Relaxed crystal structures

TlSn2Sb (P4/mmm), relaxed in r2SCAN+rVV10:
{"group": "P4/mmm", "cell": {"a": 4.957, "c": 4.532}, "sites": [["Tl", "1a", 0, 0, 0], ["Sb", "1c", 0.5, 0.5, 0], ["Sn", "2e", 0, 0.5, 0.5]]}

Pb3Sn (P4/mmm), relaxed in r2SCAN+rVV10:
{"group": "P4/mmm", "cell": {"a": 3.567, "c": 9.285}, "sites": [["Sn", "1a", 0, 0, 0], ["Pb", "2h", 0.5, 0.5, 0.2414], ["Pb", "1b", 0, 0, 0.5]]}

Pb3Sn (P63/mmc), relaxed in r2SCAN+rVV10:
{"group": "P6_3/mmc", "cell": {"a": 6.946, "c": 5.636}, "sites": [["Sn", "2c", "1/3", "2/3", 0.25], ["Pb", "6h", 0.8309, 0.6618, 0.25]]}

Pb3Sn (P63/m), relaxed in r2SCAN+rVV10:
{"group": "P6_3/m", "cell": {"a": 6.967, "c": 5.621}, "sites": [["Sn", "2c", "1/3", "2/3", 0.25], ["Pb", "6h", 0.8657, 0.664, 0.25]]}

Sn4P3H (R-3m), relaxed in r2SCAN+rVV10:
{"group": "R-3m", "cell": {"a": 3.91, "c": 36.309}, "sites": [["P", "3a", 0, 0, 0], ["Sn", "6c", 0, 0, 0.1321], ["P", "6c", 0, 0, 0.2425], ["Sn", "6c", 0, 0, 0.3772], ["H", "3b", 0, 0, 0.5]]}

PbSn (Immm), relaxed in r2SCAN+rVV10:
{"group": "Immm", "cell": {"a": 3.297, "b": 5.713, "c": 6.235}, "sites": [["Pb", "2a", 0, 0, 0], ["Sn", "2c", 0.5, 0.5, 0]]}

InSnBi (R3m), relaxed in r2SCAN+rVV10:
{"group": "R3m", "cell": {"a": 5.678, "c": 9.251}, "sites": [["In", "3a", 0, 0, 0], ["Sn", "3a", 0, 0, 0.3237], ["Bi", "3a", 0, 0, 0.662]]}

GaSnBi (R3m), relaxed in r2SCAN+rVV10:
{"group": "R3m", "cell": {"a": 5.507, "c": 8.895}, "sites": [["Ga", "3a", 0, 0, 0], ["Sn", "3a", 0, 0, 0.3128], ["Bi", "3a", 0, 0, 0.6739]]}

SrSnBi2 (P4/mmm), relaxed in r2SCAN:
{"group": "P4/mmm", "cell": {"a": 5.103, "c": 4.792}, "sites": [["Sr", "1a", 0, 0, 0], ["Sn", "1c", 0.5, 0.5, 0], ["Bi", "2e", 0, 0.5, 0.5]]}

InSnBi (I41md), relaxed in r2SCAN+rVV10:
{"group": "I4_1md", "cell": {"a": 5.963, "c": 9.655}, "sites": [["In", "4a", 0, 0, 0], ["Sn", "4a", 0, 0, 0.3203], ["Bi", "4a", 0, 0, 0.659]]}
